Relaxed structures: KIrF6

In KIrF6, every K atom was replaced by Na or Rb. Each began in the structure of KIrF6, and the atoms and the lattice relaxed within its symmetry.

KIrF6 (R-3m), spin-polarized, relaxed in r2SCAN (our DFT code):
{"group": "R-3m", "cell": {"a": 7.567, "c": 7.266}, "sites": [["F", "18h", 0.0985, 0.5493, 0.3175], ["Ir", "3b", 0, 0, 0.5], ["K", "3a", 0, 0, 0]]}

KIrF6 (R-3m), spin-polarized, relaxed in WC (GPAW):
{"group": "R-3m", "cell": {"a": 7.644, "c": 7.435}, "sites": [["F", "18h", 0.1033, 0.5517, 0.3169], ["Ir", "3b", 0, 0, 0.5], ["K", "3a", 0, 0, 0]]}

NaIrF6 (R-3m), spin-polarized, unstable to distortion according to a learned potential, relaxed in PBEsol (our DFT code):
{"group": "R-3m", "cell": {"a": 7.336, "c": 7.092}, "sites": [["F", "18h", 0.0948, 0.5474, 0.3258], ["Ir", "3b", 0, 0, 0.5], ["Na", "3a", 0, 0, 0]]}

NaIrF6 (R-3m), spin-polarized, unstable to distortion according to a learned potential, relaxed in HSE06 (our DFT code):
{"group": "R-3m", "cell": {"a": 7.426, "c": 7.156}, "sites": [["F", "18h", 0.0973, 0.5486, 0.3207], ["Ir", "3b", 0, 0, 0.5], ["Na", "3a", 0, 0, 0]]}

RbIrF6 (R-3m), spin-polarized, relaxed in PBEsol (our DFT code):
{"group": "R-3m", "cell": {"a": 7.788, "c": 7.636}, "sites": [["F", "18h", 0.1069, 0.5535, 0.3128], ["Ir", "3b", 0, 0, 0.5], ["Rb", "3a", 0, 0, 0]]}

RbIrF6 (R-3m), spin-polarized, relaxed in WC (GPAW):
{"group": "R-3m", "cell": {"a": 7.823, "c": 7.68}, "sites": [["F", "18h", 0.1081, 0.554, 0.3116], ["Ir", "3b", 0, 0, 0.5], ["Rb", "3a", 0, 0, 0]]}

RbIrF6 (R-3m), spin-polarized, relaxed in HSE06 (our DFT code):
{"group": "R-3m", "cell": {"a": 7.895, "c": 7.808}, "sites": [["F", "18h", 0.1092, 0.5546, 0.3056], ["Ir", "3b", 0, 0, 0.5], ["Rb", "3a", 0, 0, 0]]}

RbIrF6 (R-3m), held on the lattice of KIrF6, spin-polarized, relaxed in r2SCAN (our DFT code):
{"group": "R-3m", "cell": {"a": 7.567, "c": 7.268}, "sites": [["F", "18h", 0.0982, 0.5491, 0.3162], ["Ir", "3b", 0, 0, 0.5], ["Rb", "3a", 0, 0, 0]]}

RbIrF6 (R-3m), held on the lattice of KIrF6, spin-polarized, relaxed in PBEsol (our DFT code):
{"group": "R-3m", "cell": {"a": 7.61, "c": 7.398}, "sites": [["F", "18h", 0.1021, 0.5511, 0.3174], ["Ir", "3b", 0, 0, 0.5], ["Rb", "3a", 0, 0, 0]]}

RbIrF6 (R-3m), held on the lattice of KIrF6, spin-polarized, relaxed in HSE06 (our DFT code):
{"group": "R-3m", "cell": {"a": 7.708, "c": 7.538}, "sites": [["F", "18h", 0.1043, 0.5521, 0.3106], ["Ir", "3b", 0, 0, 0.5], ["Rb", "3a", 0, 0, 0]]}
